Relaxed surfaces of MoOs4B5 (P-6m2)

Miller indices refer to the conventional cell with roughly a = 2.9 Å, c = 14.5 Å. A slab's termination, or an adsorbate's site, needn't be the most stable one. Unless it was free, the lattice is the bulk crystal's, which may come from another functional.

A (10-10) slab (25 B, 5 Mo and 20 Os atoms), relaxed in r2SCAN with the first 20 atoms held:
50
Lattice="2.8888 0 0 0 14.5075 0 0 0 25.4211" pbc="T T F"
B 0 1.552 10.626
B 0 4.384 10.626
B 0 7.254 10.626
B 0 10.124 10.626
B 0 12.955 10.626
Mo 0 0 12.294
Os 0 2.95 12.294
Os 0 5.821 12.294
Os 0 8.686 12.294
Os 0 11.557 12.294
B 1.444 1.552 13.127
B 1.444 4.384 13.127
B 1.444 7.254 13.127
B 1.444 10.124 13.127
B 1.444 12.955 13.127
Mo 1.444 0 14.795
Os 1.444 2.95 14.795
Os 1.444 5.821 14.795
Os 1.444 8.686 14.795
Os 1.444 11.557 14.795
Mo 0 0 7.339
Os 0 2.918 7.414
Os 0 5.814 7.434
Os 0 8.694 7.434
Os 0 11.59 7.414
B 1.444 4.368 8.042
B 1.444 10.139 8.042
B 1.444 1.522 8.099
B 1.444 7.254 8.055
B 1.444 12.985 8.099
Mo 1.444 0 9.777
Os 1.444 2.939 9.798
Os 1.444 5.815 9.799
Os 1.444 8.692 9.799
Os 1.444 11.568 9.798
B 0 1.536 15.646
B 0 4.389 15.599
B 0 7.254 15.61
B 0 10.118 15.599
B 0 12.971 15.646
Os 0 2.998 17.302
Os 0 5.827 17.313
Os 0 8.68 17.313
Os 0 11.51 17.302
Mo 0 0 17.385
B 1.444 1.568 17.889
B 1.444 12.94 17.889
B 1.444 4.412 18.024
B 1.444 7.254 17.999
B 1.444 10.095 18.024

A (10-11) slab (25 B, 5 Mo and 20 Os atoms), relaxed in r2SCAN with the first 20 atoms held:
50
Lattice="2.8888 0 0 1.4444 14.7216 0 0 0 26.9974" pbc="T T F"
Os 2.889 4.886 11.246
B 1.444 0.538 11.342
Os 2.889 7.71 11.733
B 1.444 3.328 11.824
Os 2.889 10.539 12.221
B 1.444 6.156 12.311
Mo 2.889 13.446 12.722
B 1.444 8.984 12.799
Os 1.444 1.632 13.223
B 1.444 11.775 13.28
Os 1.444 4.461 13.711
B 2.889 0.113 13.808
Os 1.444 7.284 14.198
B 2.889 2.903 14.289
Os 1.444 10.114 14.686
B 2.889 5.731 14.777
Mo 1.444 13.021 15.188
B 2.889 8.559 15.264
Os 2.889 1.207 15.689
B 2.889 11.35 15.746
Os 2.889 11.332 7.412
Mo 2.889 14.275 7.848
B 1.444 9.823 7.972
B 1.444 12.603 8.342
Os 1.444 2.434 8.422
B 2.889 0.93 8.825
Os 1.444 5.291 8.938
B 2.889 3.759 9.266
Os 1.444 8.157 9.307
B 2.889 6.633 9.737
Os 1.444 10.977 9.807
Mo 1.444 13.869 10.235
B 2.889 9.4 10.336
Os 2.889 2.043 10.757
B 2.889 12.215 10.835
Os 2.889 4.04 16.171
B 2.889 14.395 16.282
Os 2.889 6.888 16.631
B 1.444 2.499 16.744
B 1.444 5.322 17.2
Os 2.889 9.657 17.156
Mo 2.889 12.574 17.717
B 1.444 8.141 17.876
B 1.444 10.954 17.914
Os 1.444 0.787 18.148
B 1.444 14.024 18.496
Os 1.444 3.55 18.652
Os 1.444 6.344 18.979
B 2.889 2.097 19.095
B 2.889 4.996 19.534

A (20-21) slab (45 B, 9 Mo and 36 Os atoms), relaxed in r2SCAN with the first 36 atoms held:
90
Lattice="2.8888 0 0 1.4444 29.1226 0 0 0 26.2575" pbc="T T F"
B 2.889 15.714 11
Os 1.444 25.754 11.029
B 2.889 18.535 11.243
Mo 1.444 28.693 11.282
Os 2.889 2.509 11.536
B 2.889 21.394 11.49
B 2.889 24.254 11.736
Os 2.889 5.37 11.782
Os 2.889 8.224 12.028
B 2.889 27.075 11.98
B 1.444 1.045 12.246
Os 2.889 11.085 12.275
B 1.444 3.866 12.49
Mo 2.889 14.024 12.528
B 1.444 6.725 12.736
Os 2.889 16.963 12.782
B 1.444 9.585 12.983
Os 2.889 19.824 13.029
B 1.444 12.406 13.226
Os 2.889 22.678 13.275
B 1.444 15.499 13.493
Os 2.889 25.539 13.521
B 1.444 18.32 13.736
Mo 2.889 28.478 13.775
Os 1.444 2.294 14.028
B 1.444 21.179 13.982
B 1.444 24.039 14.229
Os 1.444 5.155 14.275
Os 1.444 8.009 14.521
B 1.444 26.86 14.472
B 2.889 0.83 14.739
Os 1.444 10.87 14.768
B 2.889 3.651 14.982
Mo 1.444 13.809 15.021
B 2.889 6.511 15.229
Os 1.444 16.748 15.274
Os 2.889 11.469 7.417
Mo 2.889 14.439 7.604
Os 2.889 17.339 7.931
B 1.444 10.011 8.101
B 1.444 12.813 8.239
Os 2.889 20.231 8.178
Os 2.889 23.102 8.435
B 1.444 15.885 8.469
B 1.444 18.743 8.66
Os 2.889 25.995 8.654
Mo 2.889 28.903 8.847
B 1.444 21.611 8.924
Os 1.444 2.693 9.164
B 1.444 24.497 9.161
Os 1.444 5.583 9.45
B 1.444 27.32 9.472
Os 1.444 8.464 9.572
B 2.889 1.237 9.73
Os 1.444 11.315 9.833
B 2.889 4.079 9.908
Mo 1.444 14.233 10.019
B 2.889 6.983 10.133
Os 1.444 17.163 10.291
B 2.889 9.787 10.492
Os 1.444 20.031 10.54
B 2.889 12.635 10.753
Os 1.444 22.896 10.781
B 2.889 9.367 15.444
Os 1.444 19.614 15.515
B 2.889 12.204 15.736
Os 1.444 22.495 15.734
B 2.889 15.268 15.992
Os 1.444 25.306 16.027
B 2.889 18.126 16.218
Mo 1.444 28.286 16.346
B 2.889 20.975 16.433
Os 2.889 2.129 16.541
B 2.889 26.677 16.642
Os 2.889 4.944 16.802
B 2.889 23.842 16.864
B 1.444 0.662 17.019
Os 2.889 7.781 17.034
Os 2.889 10.594 17.259
B 1.444 3.47 17.381
B 1.444 6.309 17.599
Mo 2.889 13.543 17.592
Os 2.889 16.527 17.759
B 1.444 9.137 17.856
B 1.444 11.953 17.998
Os 2.889 19.325 18.03
Os 2.889 22.142 18.116
B 1.444 15.069 18.202
B 1.444 17.919 18.595
B 1.444 20.849 18.787

A (10-12) slab (25 B, 5 Mo and 20 Os atoms), relaxed in r2SCAN with the first 19 atoms held:
50
Lattice="2.8888 0 0 0 15.3461 0 0 0 26.2966" pbc="T T F"
Os 0 6.58 11.084
B 1.444 4.954 11.405
Os 1.444 0.342 11.579
B 0 14.095 11.911
Os 0 9.294 12.02
B 1.444 7.667 12.341
Os 1.444 3.056 12.515
B 0 1.425 12.835
Mo 0 12.083 12.982
B 1.444 10.344 13.264
Os 1.444 5.765 13.449
B 0 4.138 13.77
Os 0 14.872 13.944
B 1.444 13.279 14.277
Os 1.444 8.479 14.385
B 0 6.851 14.706
Os 0 2.24 14.88
B 1.444 0.61 15.2
Mo 1.444 11.268 15.347
Os 0 10.831 7.401
B 1.444 9.239 7.711
Os 1.444 4.589 7.903
B 0 2.999 8.18
Mo 0 13.685 8.307
B 1.444 11.95 8.513
Os 1.444 7.394 8.77
B 0 5.783 8.943
Os 0 1.144 9.255
B 1.444 14.931 9.442
Os 1.444 10.108 9.706
B 0 8.465 9.982
Os 0 3.865 10.178
B 1.444 2.228 10.471
Mo 1.444 12.916 10.583
B 0 11.177 10.919
B 0 9.527 15.649
Os 0 4.989 15.79
B 1.444 3.341 16.11
Os 1.444 14.07 16.273
B 0 12.473 16.626
Os 0 7.645 16.762
Os 1.444 1.381 17.246
B 1.444 6.018 17.2
B 0 15.161 17.619
B 1.444 8.82 17.703
Mo 0 10.461 17.757
Os 1.444 4.079 18.032
B 0 2.645 18.319
Os 0 13.232 18.545
B 1.444 11.816 18.832

A (20-23) slab (45 B, 9 Mo and 36 Os atoms), relaxed in r2SCAN with the first 36 atoms held:
90
Lattice="2.8888 0 0 1.4444 29.9699 0 0 0 26.4199" pbc="T T F"
B 1.444 2.782 11.145
Os 1.444 16.275 11.19
Os 2.889 7.156 11.415
B 1.444 23.637 11.371
B 2.889 14.713 11.647
Mo 2.889 28.09 11.662
B 1.444 5.561 11.864
Os 1.444 19.054 11.909
Os 2.889 9.936 12.134
B 1.444 26.379 12.081
Os 1.444 0.977 12.401
B 2.889 17.454 12.356
B 1.444 8.339 12.582
Os 1.444 21.828 12.626
Mo 2.889 12.792 12.873
B 1.444 29.384 12.858
Os 1.444 3.756 13.12
B 2.889 20.232 13.075
B 1.444 11.08 13.292
Os 1.444 24.608 13.345
B 2.889 2.156 13.567
Os 2.889 15.648 13.612
Os 1.444 6.53 13.837
B 2.889 23.011 13.793
B 1.444 14.086 14.069
Mo 1.444 27.464 14.084
B 2.889 4.934 14.286
Os 2.889 18.428 14.331
B 2.889 25.752 14.503
Os 1.444 9.309 14.556
Os 2.889 0.35 14.823
B 1.444 16.827 14.778
B 2.889 7.713 15.005
Os 2.889 21.202 15.048
Mo 1.444 12.166 15.295
B 2.889 28.758 15.28
Os 2.889 11.098 7.411
B 1.444 9.536 7.838
Mo 2.889 14.016 8.087
Os 1.444 4.916 8.401
B 1.444 12.302 8.431
Os 1.444 25.804 8.621
B 2.889 3.353 8.802
Os 2.889 16.843 8.895
Os 1.444 7.78 9.043
B 2.889 24.247 9.05
B 1.444 15.309 9.175
B 2.889 6.19 9.342
Mo 1.444 28.695 9.318
Os 2.889 19.653 9.638
B 2.889 26.992 9.656
Os 1.444 10.558 9.762
B 1.444 18.101 9.843
Os 2.889 1.59 10.028
B 2.889 8.945 10.166
Os 2.889 22.484 10.242
B 1.444 0.051 10.351
Mo 1.444 13.413 10.428
B 1.444 20.923 10.547
Os 2.889 4.379 10.726
B 2.889 11.714 10.89
Os 2.889 25.244 10.976
Os 2.889 3.138 15.541
B 1.444 19.6 15.487
B 2.889 10.451 15.733
Os 2.889 23.934 15.776
B 1.444 1.554 15.984
Os 1.444 15.03 16
Os 2.889 5.945 16.234
B 1.444 22.354 16.342
B 2.889 13.465 16.475
B 1.444 25.176 16.621
Mo 2.889 26.807 16.57
B 1.444 4.333 16.67
Os 1.444 17.75 16.767
Os 2.889 8.668 16.994
Os 2.889 29.699 17.243
B 2.889 16.221 17.261
Os 1.444 20.493 17.352
B 1.444 28.189 17.46
B 1.444 7.086 17.582
B 2.889 19.083 17.75
B 1.444 9.906 17.844
Mo 2.889 11.546 17.763
Os 1.444 2.444 17.972
B 2.889 0.959 18.289
Os 2.889 14.37 18.328
Os 1.444 5.204 18.528
B 1.444 12.982 18.728
B 2.889 3.816 18.969
